Relaxed point defects in Mg2HgTe3 (Cc)

Each is one defect in a periodic cell, named by the atoms that it adds and removes. Nearby atoms may have rearranged, and its site needn't be the most stable one. Unless it was free, the lattice is the bulk crystal's, which may come from another functional.

One interstitial Li atom (Hg16LiMg32Te48, charge +1), relaxed in r2SCAN+rVV10:
97
Lattice="15.8335 0 0.0065 -2.6644 13.7086 7.4754 -2.6644 -13.7086 7.4754" pbc="T T T"
Te 2.625 1.184 0.922
Te 10.563 1.2 0.937
Te 6.683 -1.145 0.995
Te 14.58 -1.137 0.978
Li 1.44 -1.079 1.916
Hg -1.326 -5.714 3.736
Mg -1.331 3.431 3.745
Hg 6.618 -5.724 3.752
Mg 2.658 -3.486 3.828
Mg 10.566 -3.424 3.772
Mg 6.568 -1.143 3.776
Mg 14.465 -1.136 3.782
Hg 2.659 1.19 3.848
Hg 10.553 1.163 3.779
Mg 6.599 3.445 3.751
Mg 2.61 5.738 3.767
Mg 10.521 5.721 3.758
Te 5.242 -8.029 4.655
Te 13.158 -8.028 4.652
Te 1.337 -5.737 4.727
Te 9.277 -5.696 4.724
Te 5.269 -3.398 4.719
Te 13.174 -3.393 4.714
Te 1.29 -1.187 4.708
Te 9.207 -1.169 4.653
Te 5.327 1.158 4.719
Te 13.229 1.158 4.718
Te 1.275 3.491 4.709
Te 9.202 3.477 4.716
Te 5.241 5.69 4.656
Te 13.159 5.686 4.65
Te 1.345 8.017 4.73
Te 9.272 8.008 4.719
Hg 1.426 12.598 7.392
Hg 9.084 12.564 7.424
Mg 5.264 -12.561 7.496
Mg 13.129 -12.52 7.453
Mg 9.244 -10.257 7.483
Mg 1.336 -10.24 7.486
Hg -2.641 -7.987 7.468
Hg 5.28 -8.005 7.485
Mg 1.291 -5.738 7.502
Mg 9.194 -5.718 7.501
Mg -2.655 -3.411 7.484
Mg 5.28 -3.445 7.494
Hg 9.231 -1.153 7.484
Mg 13.134 1.139 7.491
Mg 5.239 1.164 7.499
Mg 9.231 3.443 7.495
Mg 1.321 3.464 7.49
Hg -2.64 5.696 7.468
Hg 5.273 5.714 7.486
Mg 1.295 7.99 7.502
Mg 9.208 7.978 7.489
Mg 5.288 10.28 7.487
Mg 13.166 10.254 7.468
Hg 1.323 -1.136 7.713
Te 3.921 -5.688 8.396
Te 11.84 -5.673 8.381
Te -0.043 -3.486 8.446
Te -0.055 1.212 8.38
Te 7.879 1.178 8.372
Te 11.839 3.393 8.448
Te 3.922 8.041 8.397
Te 11.84 8.014 8.392
Te 3.926 -10.326 8.45
Te 11.839 -10.298 8.453
Te 0.016 -8.008 8.468
Te 7.941 -8.004 8.457
Te 7.884 -3.465 8.453
Te 4.023 -1.146 8.46
Te 11.895 -1.145 8.458
Te 3.916 3.4 8.453
Te 0.02 5.724 8.457
Te 7.936 5.71 8.455
Te 7.897 10.228 8.462
Te -0.035 10.283 8.474
Hg -3.977 -5.717 11.198
Hg 3.943 -5.704 11.227
Mg -0.009 -3.442 11.233
Mg 7.916 -3.449 11.227
Mg 3.933 -1.139 11.245
Mg 11.805 -1.129 11.232
Hg 0.007 1.176 11.219
Hg 7.899 1.194 11.196
Mg -3.978 3.436 11.215
Mg 3.934 3.429 11.231
Mg -0.054 5.704 11.235
Mg 7.857 5.727 11.231
Te -1.371 -1.164 12.079
Te 6.588 -1.166 12.105
Te 2.595 -3.377 12.187
Te 10.52 -3.393 12.181
Te 2.662 1.143 12.192
Te 10.567 1.166 12.174
Te -1.378 3.46 12.191
Te 6.538 3.481 12.185

One interstitial Li atom (Hg16LiMg32Te48, charge -1), relaxed in r2SCAN+rVV10:
97
Lattice="15.8335 0 0.0065 -2.6644 13.7086 7.4754 -2.6644 -13.7086 7.4754" pbc="T T T"
Te 2.586 1.061 0.943
Te 10.559 1.154 0.889
Te 6.615 -1.151 0.964
Te 14.575 -1.165 0.992
Hg 3.861 3.247 2.901
Hg -1.275 -5.719 3.708
Hg 6.592 -5.667 3.716
Mg 10.577 -3.471 3.734
Mg 2.637 -3.434 3.724
Hg 10.588 1.143 3.721
Mg 6.587 3.377 3.746
Mg 2.584 5.674 3.746
Mg 10.496 5.727 3.749
Mg -1.337 -1.176 3.771
Mg 6.593 -1.15 3.752
Li 2.577 1.04 3.849
Mg -1.333 3.438 3.754
Te 5.264 -8.02 4.599
Te 13.16 -8.04 4.604
Te 1.294 -1.19 4.56
Te 9.241 -1.2 4.612
Te 13.139 5.705 4.615
Te 1.373 -5.713 4.697
Te 9.261 -5.721 4.707
Te 5.241 -3.383 4.711
Te 13.172 -3.429 4.705
Te 5.323 1.052 4.75
Te 13.241 1.136 4.706
Te 9.213 3.457 4.691
Te 5.302 5.769 4.66
Te 1.371 8 4.709
Te 9.313 8.045 4.718
Te 1.207 3.437 4.759
Hg 1.322 -1.162 7.336
Hg 5.343 -7.976 7.421
Hg 13.163 -7.989 7.422
Hg 9.25 -1.12 7.434
Hg -2.601 5.698 7.429
Hg 1.277 12.544 7.406
Mg -2.66 -12.582 7.49
Mg 5.252 -12.598 7.477
Mg 1.292 -10.331 7.526
Mg 9.247 -10.286 7.495
Mg 1.281 -5.68 7.468
Mg 9.186 -5.68 7.487
Mg -2.639 -3.423 7.48
Mg 5.253 -3.416 7.493
Mg -2.659 1.148 7.48
Mg 5.253 1.11 7.478
Mg 1.311 3.431 7.49
Mg 9.249 3.428 7.471
Hg 5.305 5.709 7.467
Mg 1.28 7.952 7.487
Mg 9.194 7.984 7.497
Mg -2.632 10.275 7.479
Mg 5.259 10.305 7.491
Hg 9.278 12.543 7.466
Te 4.015 -10.302 8.374
Te 11.848 -10.321 8.445
Te 7.981 -7.988 8.448
Te -0.027 -7.932 8.373
Te 3.929 -5.692 8.377
Te 11.82 -5.666 8.368
Te -0.034 -3.444 8.424
Te 7.874 -3.432 8.432
Te 3.952 -1.152 8.449
Te 11.905 -1.138 8.439
Te -0.02 1.149 8.358
Te 7.89 1.184 8.376
Te 3.939 3.381 8.419
Te 11.854 3.393 8.438
Te 3.925 8.028 8.366
Te 11.842 8.012 8.362
Te -0.024 10.199 8.422
Te 7.876 10.237 8.428
Te 0.024 5.689 8.483
Te 7.962 5.691 8.465
Hg -3.936 -5.702 11.191
Hg 3.995 -5.634 11.224
Mg 0.001 -3.452 11.19
Mg 7.929 -3.397 11.211
Mg 3.902 -1.118 11.215
Mg 11.828 -1.126 11.218
Hg -0.014 1.133 11.179
Hg 7.931 1.15 11.196
Mg -3.961 3.415 11.217
Mg 3.942 3.418 11.195
Mg 7.846 5.694 11.238
Mg -0.067 5.686 11.258
Te -1.36 -1.204 12.068
Te 6.547 -1.162 12.11
Te 10.529 -3.379 12.177
Te 2.589 -3.349 12.183
Te 2.649 1.158 12.173
Te 10.573 1.153 12.192
Te -1.372 3.434 12.208
Te 6.542 3.444 12.188

One interstitial Li atom (Hg16LiMg32Te48, atomic moments summing to 0.6 μB), relaxed in r2SCAN+rVV10:
97
Lattice="15.8335 0 0.0065 -2.6644 13.7086 7.4754 -2.6644 -13.7086 7.4754" pbc="T T T"
Te 2.642 1.138 0.936
Te 10.548 1.167 0.883
Te 6.661 -1.157 0.962
Te 14.579 -1.142 0.978
Hg 3.836 3.172 2.922
Hg -1.298 -5.688 3.709
Hg 6.609 -5.676 3.715
Mg 10.555 -3.441 3.736
Mg 6.58 -1.132 3.741
Hg 10.62 1.115 3.71
Mg -1.302 3.43 3.729
Mg 2.628 -3.461 3.753
Mg 14.491 -1.178 3.767
Mg 6.709 3.408 3.772
Mg 10.552 5.735 3.752
Mg 2.554 5.78 3.776
Li 2.553 0.956 3.854
Te 5.263 -8.019 4.607
Te 13.165 -8.025 4.604
Te 1.275 -1.226 4.587
Te 9.221 -1.177 4.631
Te 5.271 5.707 4.627
Te 13.19 5.695 4.63
Te 1.352 -5.739 4.703
Te 9.269 -5.709 4.704
Te 5.25 -3.379 4.694
Te 13.149 -3.409 4.706
Te 5.322 1.132 4.716
Te 13.263 1.143 4.707
Te 1.291 3.445 4.706
Te 9.296 3.458 4.705
Te 9.294 8.017 4.712
Te 1.341 8.066 4.714
Mg 1.31 -10.305 7.389
Hg 5.331 -7.953 7.425
Hg 13.16 -7.996 7.422
Hg 1.322 -1.186 7.367
Hg 1.342 12.541 7.446
Mg -2.653 -12.557 7.494
Mg 5.238 -12.574 7.483
Mg 9.234 -10.278 7.478
Mg 1.276 -5.711 7.479
Mg 9.194 -5.698 7.48
Mg -2.634 -3.419 7.477
Mg 5.277 -3.396 7.474
Hg 9.254 -1.14 7.461
Mg 5.251 1.141 7.487
Mg -2.664 1.151 7.478
Mg 1.329 3.437 7.478
Mg 9.25 3.433 7.481
Hg -2.619 5.708 7.451
Hg 5.29 5.703 7.475
Mg 1.276 8.003 7.489
Mg 9.201 7.998 7.492
Mg -2.636 10.295 7.474
Mg 5.291 10.282 7.477
Hg 9.272 12.563 7.457
Te -0.014 1.154 8.329
Te 3.958 -10.28 8.41
Te 11.839 -10.313 8.434
Te -0.005 -8 8.418
Te 7.968 -7.992 8.448
Te 3.926 -5.672 8.351
Te 11.834 -5.673 8.363
Te -0.034 -3.468 8.437
Te 7.884 -3.45 8.434
Te 3.968 -1.137 8.436
Te 11.914 -1.137 8.441
Te 7.893 1.18 8.371
Te 3.934 3.391 8.437
Te 11.853 3.399 8.437
Te 0.038 5.709 8.436
Te 7.954 5.703 8.441
Te 3.925 8.027 8.354
Te 11.847 8.029 8.363
Te -0.034 10.245 8.44
Te 7.895 10.253 8.433
Hg 0.015 1.123 11.144
Hg -3.978 -5.68 11.183
Hg 3.981 -5.662 11.178
Mg -0.004 -3.401 11.205
Mg 7.901 -3.412 11.214
Mg 3.905 -1.126 11.208
Mg 11.817 -1.125 11.217
Hg 7.923 1.152 11.199
Mg -3.973 3.422 11.206
Mg 3.949 3.42 11.216
Mg -0.046 5.707 11.207
Mg 7.854 5.713 11.22
Te -1.377 -1.157 12.094
Te 6.544 -1.159 12.103
Te -1.353 3.447 12.112
Te 2.598 -3.375 12.174
Te 10.504 -3.37 12.175
Te 2.655 1.154 12.179
Te 10.576 1.158 12.193
Te 6.552 3.461 12.177
